Relaxed structures from a DFT study of atomic H adsorbed on Ir(111) precovered with 1.9 (MeCp) per nm²

They can include metastable forms and reference structures, such as a clean host or a free molecule. Learned potentials proposed many of the starting structures, and made any amorphous part.

A slab (C18H22Ir150), relaxed in rev-vdW-DF2 with the first 100 atoms held:
190
Lattice="13.643 0 0 -6.8215 11.8152 0 0 0 27.5" pbc="T T F"
Ir 1.364 0.788 6
Ir 4.093 0.788 6
Ir 6.821 0.788 6
Ir 9.55 0.788 6
Ir 12.279 0.788 6
Ir 0 3.151 6
Ir 2.729 3.151 6
Ir 5.457 3.151 6
Ir 8.186 3.151 6
Ir 10.914 3.151 6
Ir -1.364 5.514 6
Ir 1.364 5.514 6
Ir 4.093 5.514 6
Ir 6.822 5.514 6
Ir 9.55 5.514 6
Ir -2.729 7.877 6
Ir 0 7.877 6
Ir 2.729 7.877 6
Ir 5.457 7.877 6
Ir 8.186 7.877 6
Ir -4.093 10.24 6
Ir -1.364 10.24 6
Ir 1.364 10.24 6
Ir 4.093 10.24 6
Ir 6.822 10.24 6
Ir 0 0 8.228
Ir 2.729 0 8.228
Ir 5.457 0 8.228
Ir 8.186 0 8.228
Ir 10.914 0 8.228
Ir -1.364 2.363 8.228
Ir 1.364 2.363 8.228
Ir 4.093 2.363 8.228
Ir 6.822 2.363 8.228
Ir 9.55 2.363 8.228
Ir -2.729 4.726 8.228
Ir 0 4.726 8.228
Ir 2.729 4.726 8.228
Ir 5.457 4.726 8.228
Ir 8.186 4.726 8.228
Ir -4.093 7.089 8.228
Ir -1.364 7.089 8.228
Ir 1.364 7.089 8.228
Ir 4.093 7.089 8.228
Ir 6.821 7.089 8.228
Ir -5.457 9.452 8.228
Ir -2.729 9.452 8.228
Ir 0 9.452 8.228
Ir 2.729 9.452 8.228
Ir 5.457 9.452 8.228
Ir 0 1.575 10.456
Ir 2.729 1.575 10.456
Ir 5.457 1.575 10.456
Ir 8.186 1.575 10.456
Ir 10.914 1.575 10.456
Ir -1.364 3.938 10.456
Ir 1.364 3.938 10.456
Ir 4.093 3.938 10.456
Ir 6.822 3.938 10.456
Ir 9.55 3.938 10.456
Ir -2.729 6.301 10.456
Ir 0 6.301 10.456
Ir 2.729 6.301 10.456
Ir 5.457 6.301 10.456
Ir 8.186 6.301 10.456
Ir -4.093 8.665 10.456
Ir -1.364 8.665 10.456
Ir 1.364 8.665 10.456
Ir 4.093 8.665 10.456
Ir 6.821 8.665 10.456
Ir -5.457 11.027 10.456
Ir -2.729 11.027 10.456
Ir 0 11.027 10.456
Ir 2.729 11.027 10.456
Ir 5.457 11.027 10.456
Ir 1.364 0.788 12.684
Ir 4.093 0.788 12.684
Ir 6.821 0.788 12.684
Ir 9.55 0.788 12.684
Ir 12.279 0.788 12.684
Ir 0 3.151 12.684
Ir 2.729 3.151 12.684
Ir 5.457 3.151 12.684
Ir 8.186 3.151 12.684
Ir 10.914 3.151 12.684
Ir -1.364 5.514 12.684
Ir 1.364 5.514 12.684
Ir 4.093 5.514 12.684
Ir 6.822 5.514 12.684
Ir 9.55 5.514 12.684
Ir -2.729 7.877 12.684
Ir 0 7.877 12.684
Ir 2.729 7.877 12.684
Ir 5.457 7.877 12.684
Ir 8.186 7.877 12.684
Ir -4.093 10.24 12.684
Ir -1.364 10.24 12.684
Ir 1.364 10.24 12.684
Ir 4.093 10.24 12.684
Ir 6.822 10.24 12.684
Ir 2.721 0.015 14.92
Ir 5.459 0.009 14.898
Ir 8.187 0.002 14.894
Ir -1.363 2.377 14.907
Ir 1.378 2.356 14.907
Ir 4.089 2.366 14.91
Ir 6.817 2.366 14.894
Ir 9.551 2.384 14.91
Ir -2.727 4.722 14.91
Ir -0.011 4.711 14.918
Ir 2.749 4.715 14.912
Ir 5.442 4.727 14.917
Ir 8.194 4.713 14.918
Ir -1.369 7.081 14.896
Ir 1.367 7.09 14.893
Ir 4.103 7.09 14.896
Ir 6.828 7.104 14.917
Ir 9.55 7.081 14.894
Ir 2.737 9.449 14.902
Ir 8.166 9.442 14.911
Ir -2.731 9.452 14.889
Ir 0.002 9.453 14.893
Ir 5.461 9.454 14.91
Ir 4.107 11.812 14.925
Ir 6.811 11.807 14.908
Ir 1.349 3.947 17.049
Ir 0.032 6.321 17.049
Ir -2.728 10.983 17.049
Ir 0.002 1.579 17.061
Ir 5.48 1.561 17.13
Ir 8.168 1.577 17.061
Ir 10.916 1.564 17.05
Ir 6.832 3.944 17.057
Ir -2.722 6.332 17.132
Ir 2.722 6.319 17.062
Ir 5.458 6.29 17.061
Ir 8.176 6.311 17.055
Ir 1.354 8.625 17.103
Ir -4.074 8.661 17.058
Ir -1.378 8.671 17.077
Ir 4.077 8.65 17.126
Ir -5.444 11.036 17.054
Ir -0.024 11.036 17.1
Ir 2.719 11.065 17.066
Ir 2.712 1.564 17.283
Ir -1.345 3.936 17.287
Ir 9.52 3.932 17.302
Ir 4.093 3.969 17.303
Ir 6.847 8.643 17.305
Ir 5.455 11.05 17.283
H 1.327 10.218 18.13
C 4.998 1.818 19.182
C -2.707 5.788 19.184
C 4.533 8.94 19.182
C 3.611 1.264 19.268
C 2.665 2.346 19.328
C 4.821 3.297 19.279
C -2.003 3.502 19.329
C -1.536 4.861 19.272
C 9.741 4.898 19.278
C 5.9 8.349 19.282
C 4.753 10.419 19.27
C 6.164 10.691 19.327
C 10.141 3.516 19.37
C 3.424 3.639 19.371
C 6.898 9.384 19.372
H 3.425 0.266 19.669
H 5.61 3.939 19.679
H -0.579 5.196 19.676
H 8.791 5.262 19.68
H 6.058 7.344 19.682
H 3.989 11.082 19.678
H 5.77 1.351 19.806
H 1.676 2.268 19.784
H -1.445 2.681 19.784
H -2.689 6.689 19.81
H 3.739 8.507 19.803
H 6.596 11.584 19.782
H 9.633 1.464 19.852
H 1.897 5.1 19.857
H -4.713 9.969 19.854
H 8.307 2.624 20.077
H 3.564 5.673 20.081
H 8.587 8.242 20.081
C 9.394 2.489 20.176
C 2.905 4.797 20.179
C 8.161 9.251 20.179
H 9.666 2.59 21.243
H 2.859 4.509 21.246
H 7.937 9.437 21.246

A slab (C18H22Ir150), relaxed in rev-vdW-DF2 with the first 100 atoms held:
190
Lattice="13.643 0 0 -6.8215 11.8152 0 0 0 27.5" pbc="T T F"
Ir 1.364 0.788 6
Ir 4.093 0.788 6
Ir 6.821 0.788 6
Ir 9.55 0.788 6
Ir 12.279 0.788 6
Ir 0 3.151 6
Ir 2.729 3.151 6
Ir 5.457 3.151 6
Ir 8.186 3.151 6
Ir 10.914 3.151 6
Ir -1.364 5.514 6
Ir 1.364 5.514 6
Ir 4.093 5.514 6
Ir 6.822 5.514 6
Ir 9.55 5.514 6
Ir -2.729 7.877 6
Ir 0 7.877 6
Ir 2.729 7.877 6
Ir 5.457 7.877 6
Ir 8.186 7.877 6
Ir -4.093 10.24 6
Ir -1.364 10.24 6
Ir 1.364 10.24 6
Ir 4.093 10.24 6
Ir 6.822 10.24 6
Ir 0 0 8.228
Ir 2.729 0 8.228
Ir 5.457 0 8.228
Ir 8.186 0 8.228
Ir 10.914 0 8.228
Ir -1.364 2.363 8.228
Ir 1.364 2.363 8.228
Ir 4.093 2.363 8.228
Ir 6.822 2.363 8.228
Ir 9.55 2.363 8.228
Ir -2.729 4.726 8.228
Ir 0 4.726 8.228
Ir 2.729 4.726 8.228
Ir 5.457 4.726 8.228
Ir 8.186 4.726 8.228
Ir -4.093 7.089 8.228
Ir -1.364 7.089 8.228
Ir 1.364 7.089 8.228
Ir 4.093 7.089 8.228
Ir 6.821 7.089 8.228
Ir -5.457 9.452 8.228
Ir -2.729 9.452 8.228
Ir 0 9.452 8.228
Ir 2.729 9.452 8.228
Ir 5.457 9.452 8.228
Ir 0 1.575 10.456
Ir 2.729 1.575 10.456
Ir 5.457 1.575 10.456
Ir 8.186 1.575 10.456
Ir 10.914 1.575 10.456
Ir -1.364 3.938 10.456
Ir 1.364 3.938 10.456
Ir 4.093 3.938 10.456
Ir 6.822 3.938 10.456
Ir 9.55 3.938 10.456
Ir -2.729 6.301 10.456
Ir 0 6.301 10.456
Ir 2.729 6.301 10.456
Ir 5.457 6.301 10.456
Ir 8.186 6.301 10.456
Ir -4.093 8.665 10.456
Ir -1.364 8.665 10.456
Ir 1.364 8.665 10.456
Ir 4.093 8.665 10.456
Ir 6.821 8.665 10.456
Ir -5.457 11.027 10.456
Ir -2.729 11.027 10.456
Ir 0 11.027 10.456
Ir 2.729 11.027 10.456
Ir 5.457 11.027 10.456
Ir 1.364 0.788 12.684
Ir 4.093 0.788 12.684
Ir 6.821 0.788 12.684
Ir 9.55 0.788 12.684
Ir 12.279 0.788 12.684
Ir 0 3.151 12.684
Ir 2.729 3.151 12.684
Ir 5.457 3.151 12.684
Ir 8.186 3.151 12.684
Ir 10.914 3.151 12.684
Ir -1.364 5.514 12.684
Ir 1.364 5.514 12.684
Ir 4.093 5.514 12.684
Ir 6.822 5.514 12.684
Ir 9.55 5.514 12.684
Ir -2.729 7.877 12.684
Ir 0 7.877 12.684
Ir 2.729 7.877 12.684
Ir 5.457 7.877 12.684
Ir 8.186 7.877 12.684
Ir -4.093 10.24 12.684
Ir -1.364 10.24 12.684
Ir 1.364 10.24 12.684
Ir 4.093 10.24 12.684
Ir 6.822 10.24 12.684
Ir 2.724 0.018 14.914
Ir 5.456 0.005 14.901
Ir 10.909 0.005 14.911
Ir 13.636 0.003 14.896
Ir 1.373 2.355 14.907
Ir 4.088 2.365 14.91
Ir 6.814 2.362 14.905
Ir 9.563 2.361 14.913
Ir 12.262 2.363 14.915
Ir -2.734 4.741 14.91
Ir -0.003 4.733 14.904
Ir 2.739 4.716 14.901
Ir 5.445 4.723 14.907
Ir 8.19 4.731 14.899
Ir -4.085 7.077 14.919
Ir -1.371 7.094 14.912
Ir 1.352 7.085 14.902
Ir 4.094 7.09 14.893
Ir 6.825 7.086 14.899
Ir -2.717 9.442 14.915
Ir -0.014 9.45 14.912
Ir -5.454 9.45 14.893
Ir 2.722 9.467 14.912
Ir 5.453 9.462 14.9
Ir 1.378 11.81 14.907
Ir 8.162 1.594 17.047
Ir 6.842 3.946 17.049
Ir 1.343 3.953 17.041
Ir -4.131 8.687 17.047
Ir 0.008 1.585 17.05
Ir -1.362 3.93 17.058
Ir 9.531 3.946 17.071
Ir 2.734 6.316 17.062
Ir 5.44 6.327 17.074
Ir 4.09 8.63 17.055
Ir 1.38 8.667 17.057
Ir 6.82 8.671 17.07
Ir -5.471 11.011 17.069
Ir -2.731 11.016 17.053
Ir -0.011 11.037 17.064
Ir 5.482 11.014 17.148
Ir 5.479 1.559 17.154
Ir 0.027 6.287 17.159
Ir 8.154 6.295 17.153
Ir 2.704 1.557 17.275
Ir 10.919 1.598 17.277
Ir 4.102 3.967 17.262
Ir -2.748 6.287 17.28
Ir -1.359 8.694 17.268
Ir 2.714 11.008 17.271
H 8.023 6.286 18.751
C 4.979 1.839 19.21
C -0.456 6.588 19.214
C 5.013 11.297 19.21
C 11.609 0.968 19.262
C 3.578 1.293 19.259
C 10.2 1.259 19.313
C 2.626 2.371 19.308
C 4.787 3.33 19.253
C 3.387 3.652 19.306
C -1.85 6.027 19.268
C -2.813 7.091 19.319
C -0.666 8.077 19.255
C -2.07 8.38 19.312
C 3.624 10.722 19.257
C 2.647 11.775 19.312
H 3.386 0.302 19.678
H 12.375 1.628 19.674
H 5.569 3.978 19.656
H -2.029 5.032 19.684
H 0.11 8.731 19.662
H 3.458 9.719 19.658
H 9.772 2.158 19.76
H 1.634 2.295 19.755
H 2.986 4.561 19.751
H -3.808 7.005 19.753
H -2.491 9.283 19.756
H 1.661 11.674 19.766
H 7.01 11.185 20.043
H 6.07 0.175 20.062
H 6.955 1.724 20.083
H 0.622 4.93 20.088
H 1.532 6.463 20.063
H 6.131 9.642 20.052
C 5.963 1.262 20.207
C 0.535 6.02 20.21
C 6.019 10.727 20.191
H 5.619 1.446 21.243
H 0.207 6.231 21.246
H 5.693 10.918 21.231

A slab (C18H22Ir150), relaxed in rev-vdW-DF2 with the first 100 atoms held:
190
Lattice="13.643 0 0 -6.8215 11.8152 0 0 0 27.5" pbc="T T F"
Ir 1.364 0.788 6
Ir 4.093 0.788 6
Ir 6.821 0.788 6
Ir 9.55 0.788 6
Ir 12.279 0.788 6
Ir 0 3.151 6
Ir 2.729 3.151 6
Ir 5.457 3.151 6
Ir 8.186 3.151 6
Ir 10.914 3.151 6
Ir -1.364 5.514 6
Ir 1.364 5.514 6
Ir 4.093 5.514 6
Ir 6.822 5.514 6
Ir 9.55 5.514 6
Ir -2.729 7.877 6
Ir 0 7.877 6
Ir 2.729 7.877 6
Ir 5.457 7.877 6
Ir 8.186 7.877 6
Ir -4.093 10.24 6
Ir -1.364 10.24 6
Ir 1.364 10.24 6
Ir 4.093 10.24 6
Ir 6.822 10.24 6
Ir 0 0 8.228
Ir 2.729 0 8.228
Ir 5.457 0 8.228
Ir 8.186 0 8.228
Ir 10.914 0 8.228
Ir -1.364 2.363 8.228
Ir 1.364 2.363 8.228
Ir 4.093 2.363 8.228
Ir 6.822 2.363 8.228
Ir 9.55 2.363 8.228
Ir -2.729 4.726 8.228
Ir 0 4.726 8.228
Ir 2.729 4.726 8.228
Ir 5.457 4.726 8.228
Ir 8.186 4.726 8.228
Ir -4.093 7.089 8.228
Ir -1.364 7.089 8.228
Ir 1.364 7.089 8.228
Ir 4.093 7.089 8.228
Ir 6.821 7.089 8.228
Ir -5.457 9.452 8.228
Ir -2.729 9.452 8.228
Ir 0 9.452 8.228
Ir 2.729 9.452 8.228
Ir 5.457 9.452 8.228
Ir 0 1.575 10.456
Ir 2.729 1.575 10.456
Ir 5.457 1.575 10.456
Ir 8.186 1.575 10.456
Ir 10.914 1.575 10.456
Ir -1.364 3.938 10.456
Ir 1.364 3.938 10.456
Ir 4.093 3.938 10.456
Ir 6.822 3.938 10.456
Ir 9.55 3.938 10.456
Ir -2.729 6.301 10.456
Ir 0 6.301 10.456
Ir 2.729 6.301 10.456
Ir 5.457 6.301 10.456
Ir 8.186 6.301 10.456
Ir -4.093 8.665 10.456
Ir -1.364 8.665 10.456
Ir 1.364 8.665 10.456
Ir 4.093 8.665 10.456
Ir 6.821 8.665 10.456
Ir -5.457 11.027 10.456
Ir -2.729 11.027 10.456
Ir 0 11.027 10.456
Ir 2.729 11.027 10.456
Ir 5.457 11.027 10.456
Ir 1.364 0.788 12.684
Ir 4.093 0.788 12.684
Ir 6.821 0.788 12.684
Ir 9.55 0.788 12.684
Ir 12.279 0.788 12.684
Ir 0 3.151 12.684
Ir 2.729 3.151 12.684
Ir 5.457 3.151 12.684
Ir 8.186 3.151 12.684
Ir 10.914 3.151 12.684
Ir -1.364 5.514 12.684
Ir 1.364 5.514 12.684
Ir 4.093 5.514 12.684
Ir 6.822 5.514 12.684
Ir 9.55 5.514 12.684
Ir -2.729 7.877 12.684
Ir 0 7.877 12.684
Ir 2.729 7.877 12.684
Ir 5.457 7.877 12.684
Ir 8.186 7.877 12.684
Ir -4.093 10.24 12.684
Ir -1.364 10.24 12.684
Ir 1.364 10.24 12.684
Ir 4.093 10.24 12.684
Ir 6.822 10.24 12.684
Ir 2.725 0.013 14.913
Ir 5.454 0.012 14.903
Ir 1.379 2.358 14.913
Ir 4.088 2.364 14.914
Ir 6.814 2.361 14.902
Ir 9.552 2.361 14.9
Ir 12.274 2.357 14.899
Ir 0.003 4.724 14.892
Ir 2.744 4.721 14.917
Ir 5.443 4.72 14.909
Ir 8.178 4.74 14.915
Ir 10.909 4.732 14.897
Ir -1.374 7.087 14.901
Ir 1.37 7.088 14.898
Ir 4.09 7.082 14.902
Ir 6.83 7.08 14.913
Ir 9.543 7.091 14.912
Ir -5.447 9.444 14.906
Ir -2.746 9.45 14.912
Ir 0 9.451 14.892
Ir 2.731 9.467 14.902
Ir 5.455 9.467 14.91
Ir 1.378 11.806 14.91
Ir 4.094 11.812 14.912
Ir 6.813 11.803 14.915
Ir 8.168 1.584 17.049
Ir 1.324 3.957 17.047
Ir 4.097 8.642 17.041
Ir 6.802 8.672 17.045
Ir 0.01 1.586 17.051
Ir 10.915 1.611 17.144
Ir -1.358 3.947 17.068
Ir 6.832 3.938 17.058
Ir 9.546 3.913 17.053
Ir -2.703 6.285 17.148
Ir -0.005 6.297 17.068
Ir 2.719 6.332 17.149
Ir 5.442 6.311 17.069
Ir -1.335 8.681 17.055
Ir 1.333 8.666 17.064
Ir -5.461 11.027 17.066
Ir -2.723 11.01 17.059
Ir -0.007 11.014 17.069
Ir 5.482 1.56 17.158
Ir 2.714 1.556 17.269
Ir 4.097 3.962 17.28
Ir 8.169 6.283 17.275
Ir -4.083 8.683 17.274
Ir 2.697 11.017 17.293
Ir 5.475 11.024 17.28
H 2.658 6.423 18.748
C 10.931 1.039 19.188
C 4.99 1.827 19.216
C -3.188 6.559 19.21
C 9.74 0.141 19.278
C 12.107 0.116 19.27
C 3.596 1.263 19.258
C 2.631 2.328 19.314
C 4.778 3.314 19.27
C 3.375 3.616 19.32
C 9.058 6.001 19.26
C 8.095 7.069 19.312
C -3.395 8.048 19.259
C -4.799 8.357 19.313
C 4.824 10.57 19.322
C 3.326 10.577 19.366
H 3.418 0.264 19.663
H 13.065 0.448 19.674
H 8.792 0.495 19.686
H 5.551 3.968 19.682
H 8.878 5.004 19.668
H -2.616 8.697 19.666
H 10.941 1.933 19.825
H 1.637 2.243 19.757
H 2.952 4.52 19.755
H 7.102 6.982 19.758
H -5.214 9.261 19.763
H 5.387 9.748 19.769
H 2.858 8.52 19.869
H 6.131 0.177 20.043
H -2.083 4.894 20.047
H 6.958 1.755 20.103
H -1.195 6.431 20.053
H 1.499 9.653 20.055
C 5.983 1.256 20.209
C -2.189 5.98 20.192
C 2.587 9.543 20.17
H 5.625 1.408 21.245
H -2.519 6.166 21.232
H 2.841 9.668 21.239

A slab (C18H22Ir150), relaxed in rev-vdW-DF2 with the first 100 atoms held:
190
Lattice="13.643 0 0 -6.8215 11.8152 0 0 0 27.5" pbc="T T F"
Ir 1.364 0.788 6
Ir 4.093 0.788 6
Ir 6.821 0.788 6
Ir 9.55 0.788 6
Ir 12.279 0.788 6
Ir 0 3.151 6
Ir 2.729 3.151 6
Ir 5.457 3.151 6
Ir 8.186 3.151 6
Ir 10.914 3.151 6
Ir -1.364 5.514 6
Ir 1.364 5.514 6
Ir 4.093 5.514 6
Ir 6.822 5.514 6
Ir 9.55 5.514 6
Ir -2.729 7.877 6
Ir 0 7.877 6
Ir 2.729 7.877 6
Ir 5.457 7.877 6
Ir 8.186 7.877 6
Ir -4.093 10.24 6
Ir -1.364 10.24 6
Ir 1.364 10.24 6
Ir 4.093 10.24 6
Ir 6.822 10.24 6
Ir 0 0 8.228
Ir 2.729 0 8.228
Ir 5.457 0 8.228
Ir 8.186 0 8.228
Ir 10.914 0 8.228
Ir -1.364 2.363 8.228
Ir 1.364 2.363 8.228
Ir 4.093 2.363 8.228
Ir 6.822 2.363 8.228
Ir 9.55 2.363 8.228
Ir -2.729 4.726 8.228
Ir 0 4.726 8.228
Ir 2.729 4.726 8.228
Ir 5.457 4.726 8.228
Ir 8.186 4.726 8.228
Ir -4.093 7.089 8.228
Ir -1.364 7.089 8.228
Ir 1.364 7.089 8.228
Ir 4.093 7.089 8.228
Ir 6.821 7.089 8.228
Ir -5.457 9.452 8.228
Ir -2.729 9.452 8.228
Ir 0 9.452 8.228
Ir 2.729 9.452 8.228
Ir 5.457 9.452 8.228
Ir 0 1.575 10.456
Ir 2.729 1.575 10.456
Ir 5.457 1.575 10.456
Ir 8.186 1.575 10.456
Ir 10.914 1.575 10.456
Ir -1.364 3.938 10.456
Ir 1.364 3.938 10.456
Ir 4.093 3.938 10.456
Ir 6.822 3.938 10.456
Ir 9.55 3.938 10.456
Ir -2.729 6.301 10.456
Ir 0 6.301 10.456
Ir 2.729 6.301 10.456
Ir 5.457 6.301 10.456
Ir 8.186 6.301 10.456
Ir -4.093 8.665 10.456
Ir -1.364 8.665 10.456
Ir 1.364 8.665 10.456
Ir 4.093 8.665 10.456
Ir 6.821 8.665 10.456
Ir -5.457 11.027 10.456
Ir -2.729 11.027 10.456
Ir 0 11.027 10.456
Ir 2.729 11.027 10.456
Ir 5.457 11.027 10.456
Ir 1.364 0.788 12.684
Ir 4.093 0.788 12.684
Ir 6.821 0.788 12.684
Ir 9.55 0.788 12.684
Ir 12.279 0.788 12.684
Ir 0 3.151 12.684
Ir 2.729 3.151 12.684
Ir 5.457 3.151 12.684
Ir 8.186 3.151 12.684
Ir 10.914 3.151 12.684
Ir -1.364 5.514 12.684
Ir 1.364 5.514 12.684
Ir 4.093 5.514 12.684
Ir 6.822 5.514 12.684
Ir 9.55 5.514 12.684
Ir -2.729 7.877 12.684
Ir 0 7.877 12.684
Ir 2.729 7.877 12.684
Ir 5.457 7.877 12.684
Ir 8.186 7.877 12.684
Ir -4.093 10.24 12.684
Ir -1.364 10.24 12.684
Ir 1.364 10.24 12.684
Ir 4.093 10.24 12.684
Ir 6.822 10.24 12.684
Ir 2.729 0 14.894
Ir 5.455 0.012 14.907
Ir 8.185 0.008 14.904
Ir 1.363 2.361 14.896
Ir 4.106 2.354 14.908
Ir 6.818 2.367 14.911
Ir 9.54 2.359 14.905
Ir 12.278 2.361 14.89
Ir -2.737 4.741 14.913
Ir -0.006 4.738 14.897
Ir 2.729 4.728 14.892
Ir 5.472 4.721 14.91
Ir 8.173 4.722 14.911
Ir -4.079 7.081 14.907
Ir -1.37 7.093 14.912
Ir 1.356 7.093 14.895
Ir 4.089 7.107 14.912
Ir 6.821 7.095 14.903
Ir -2.714 9.444 14.907
Ir 2.738 9.445 14.907
Ir -0.016 9.452 14.914
Ir 5.451 9.453 14.913
Ir 8.175 9.452 14.909
Ir 4.104 11.806 14.903
Ir 6.806 11.811 14.915
Ir 4.053 3.957 17.043
Ir -4.115 8.68 17.046
Ir 1.369 8.673 17.049
Ir 2.707 11.042 17.043
Ir -0.03 1.617 17.111
Ir 2.737 1.588 17.089
Ir 10.922 1.587 17.063
Ir -1.364 3.906 17.052
Ir 9.563 3.941 17.059
Ir 1.367 3.953 17.072
Ir 0.025 6.288 17.148
Ir 2.716 6.284 17.069
Ir 5.454 6.288 17.052
Ir 8.176 6.306 17.066
Ir -5.421 11.012 17.071
Ir -2.739 11.034 17.068
Ir 0.005 11.016 17.056
Ir 8.211 1.563 17.165
Ir 6.841 8.648 17.156
Ir 5.436 1.559 17.265
Ir 6.827 3.967 17.272
Ir -2.744 6.281 17.274
Ir 4.065 8.64 17.274
Ir -1.359 8.686 17.278
Ir 5.45 11.045 17.265
H 1.336 0.856 18.128
C 7.703 1.857 19.218
C -0.444 6.569 19.211
C 6.332 8.925 19.213
C 6.309 1.293 19.26
C 5.341 2.354 19.305
C 7.489 3.346 19.262
C 6.083 3.646 19.306
C -1.833 5.996 19.258
C -2.81 7.05 19.314
C -0.669 8.056 19.261
C -2.077 8.348 19.314
C 4.936 8.365 19.258
C 3.972 9.433 19.309
C 6.122 10.413 19.259
C 4.721 10.721 19.308
H 6.13 0.297 19.67
H 4.345 2.265 19.741
H 8.259 4 19.678
H 5.656 4.547 19.749
H -2 4.993 19.658
H 4.752 7.37 19.671
H 0.099 8.716 19.673
H 6.895 11.065 19.669
H -3.795 6.95 19.769
H -2.504 9.246 19.763
H 2.98 9.346 19.754
H 4.31 11.627 19.751
H 1.553 6.455 20.042
H 8.78 0.2 20.096
H 9.682 1.737 20.087
H 0.672 4.914 20.053
H 7.434 7.269 20.069
H 8.306 8.824 20.089
C 8.686 1.29 20.222
C 0.561 6 20.192
C 7.318 8.355 20.213
H 0.237 6.192 21.232
H 6.971 8.538 21.248
H 8.346 1.493 21.256
